Relaxed surfaces of Y5Ag2Sb2 (Cmce)

Miller indices refer to the conventional cell with roughly a = 15.2 Å, b = 8.0 Å, c = 8.0 Å. A slab's termination, or an adsorbate's site, needn't be the most stable one. Unless it was free, the lattice is the bulk crystal's, which may come from another functional.

A (100) slab (8 Ag, 8 Sb and 20 Y atoms, net moment 8.4 μB), relaxed in r2SCAN+rVV10:
36
Lattice="7.89 0 0 0 8.0066 0 0 0 29.3377" pbc="T T F"
Sb 0 0 7.661
Sb 3.945 4.003 7.661
Y 2.552 1.426 8.756
Y 6.497 2.578 8.756
Y 1.393 5.429 8.756
Y 5.338 6.581 8.756
Y 0 0 10.816
Ag 4.926 1.006 10.794
Ag 0.981 2.997 10.794
Y 3.945 4.003 10.816
Ag 6.909 5.009 10.794
Ag 2.964 7.001 10.794
Y 2.634 1.365 12.848
Y 6.579 2.639 12.848
Y 1.311 5.368 12.848
Y 5.256 6.642 12.848
Sb 0 0 13.976
Sb 3.945 4.003 13.976
Sb 3.945 0 15.362
Sb 0 4.003 15.362
Y 1.311 1.365 16.49
Y 5.256 2.639 16.49
Y 2.634 5.368 16.49
Y 6.579 6.642 16.49
Y 3.945 0 18.522
Ag 6.909 1.006 18.544
Ag 2.964 2.997 18.544
Y 0 4.003 18.522
Ag 4.926 5.009 18.544
Ag 0.981 7.001 18.544
Y 1.393 1.426 20.582
Y 5.338 2.578 20.582
Y 2.552 5.429 20.582
Y 6.497 6.581 20.582
Sb 3.945 0 21.677
Sb 0 4.003 21.677

A (001) slab (8 Ag, 8 Sb and 20 Y atoms, net moment 3.2 μB), relaxed in r2SCAN+rVV10:
36
Lattice="8.0066 0 0 -4.0033 7.7169 0 0 0 29.7329" pbc="T T F"
Y 4.847 1.938 8.035
Y 0.843 5.779 8.035
Y 0.178 0 8.682
Sb -0.387 3.013 8.722
Sb 3.616 4.704 8.722
Ag 2.947 0 9.426
Ag 5.537 0 10.067
Y 2.184 2.65 10.512
Y -1.819 5.067 10.512
Ag 1.215 0 11.771
Y 6.926 1.872 11.778
Y 2.923 5.845 11.778
Y 3.992 0 12.621
Sb 4.291 3.229 12.785
Sb 0.288 4.488 12.785
Ag 7.306 0 14.053
Y 1.578 2.021 14.294
Y -2.425 5.696 14.294
Y 5.582 2.021 15.439
Y 1.578 5.696 15.439
Ag 3.303 0 15.68
Sb 0.288 3.229 16.948
Sb 4.291 4.488 16.948
Y 7.996 0 17.112
Ag 5.219 0 17.962
Y 2.923 1.872 17.955
Y -1.08 5.845 17.955
Y 6.187 2.65 19.221
Y 2.184 5.067 19.221
Ag 1.534 0 19.666
Ag 6.95 0 20.307
Sb 3.616 3.013 21.011
Sb -0.387 4.704 21.011
Y 4.182 0 21.051
Y 0.843 1.938 21.698
Y 4.847 5.779 21.698

A (201) slab (8 Ag, 8 Sb and 20 Y atoms, net moment 0.1 μB), relaxed in r2SCAN+rVV10:
36
Lattice="8.0066 0 0 -4.0033 11.0365 0 0 0 24.9712" pbc="T T F"
Ag 2.846 10.529 7.797
Y 1.148 7.856 7.943
Y 6.705 2.539 8.021
Sb 3.768 6.407 8.135
Y 3.888 0.207 8.314
Sb -0.013 5.188 8.731
Y 2.7 3.643 8.823
Ag 1.036 0.925 9.034
Y -2.761 8.905 8.962
Ag 5.074 2.317 10.389
Y 5.455 5.473 10.539
Sb -0.023 8.988 10.537
Y 2.606 10.763 10.73
Y 0.08 3.099 11.142
Y 1.556 6.389 11.296
Y 2.77 0.703 11.628
Sb 4.111 8.164 11.73
Ag 3.097 3.756 11.842
Ag -0.906 5.194 13.13
Sb 0.108 0.786 13.241
Y -1.233 8.247 13.343
Y 5.559 2.561 13.675
Y 4.083 5.852 13.829
Y 2.606 9.224 14.241
Y 1.451 3.478 14.433
Sb -0.023 10.999 14.434
Ag 1.071 6.634 14.582
Ag 5.039 8.026 15.937
Y 1.243 0.045 16.009
Y -1.304 5.307 16.148
Sb 3.99 3.762 16.241
Y -0.116 8.744 16.657
Sb -0.236 2.544 16.836
Y 2.702 6.411 16.95
Y 5.152 1.095 17.029
Ag 2.846 9.458 17.174

A (112) slab (12 Ag, 12 Sb and 30 Y atoms, net moment 2.5 μB), relaxed in r2SCAN+rVV10 with the first 20 atoms held:
54
Lattice="8.6935 0 0 1.3195 16.2574 0 0 0 25.6269" pbc="T T F"
Ag 3.634 5.182 11.078
Ag 1.791 9.235 11.099
Sb 7.812 3.657 11.374
Y 0.724 6.347 11.381
Sb 5.364 12.348 11.686
Y 7.574 10.108 11.928
Y 5.132 15.485 11.941
Y 4.357 7.995 12.296
Y 8.17 13.621 12.392
Y 1.969 2.989 12.488
Y 2.514 11.756 12.843
Y 7.445 0.876 12.856
Sb 2.281 14.893 13.098
Y 5.602 4.636 13.403
Sb 7.208 7.327 13.41
Ag 4.535 1.749 13.684
Ag 2.692 5.801 13.705
Y 1.32 8.599 14.116
Ag 8.641 11.396 14.528
Ag 6.797 15.449 14.549
Ag 5.185 3.15 7.957
Sb 4.236 13.682 7.97
Sb 9.063 6.21 8.141
Y 4.311 0.067 8.155
Y 8.718 9.203 8.718
Y 2.327 3.968 8.837
Y 7.85 1.736 8.993
Y 3.103 7.411 9.031
Y 6.998 13.062 9.161
Y 6.265 5.644 9.495
Sb 5.816 8.81 9.503
Y 3.603 11.085 9.477
Sb 2.05 1.101 9.921
Y 1.905 14.574 9.894
Ag 7.716 15.808 10.166
Ag 9.461 11.784 10.296
Y 4.963 2.377 10.765
Y 5.618 12.679 14.825
Sb 4.205 9.894 14.905
Sb 0.426 2.274 15.249
Y 2.599 0.04 15.289
Y 8.709 5.407 15.355
Y 9.317 14.274 15.651
Y 3.173 3.607 15.823
Y 7.117 9.276 15.838
Y 3.929 7.038 15.984
Y 6.225 1.765 16.134
Sb 5.916 4.823 16.652
Y 1.953 11.004 16.713
Ag 1.102 7.917 16.924
Sb 3.392 13.707 16.997
Ag 7.711 12.161 17.06
Y 6.175 14.718 17.558
Ag 3.792 1.279 17.812
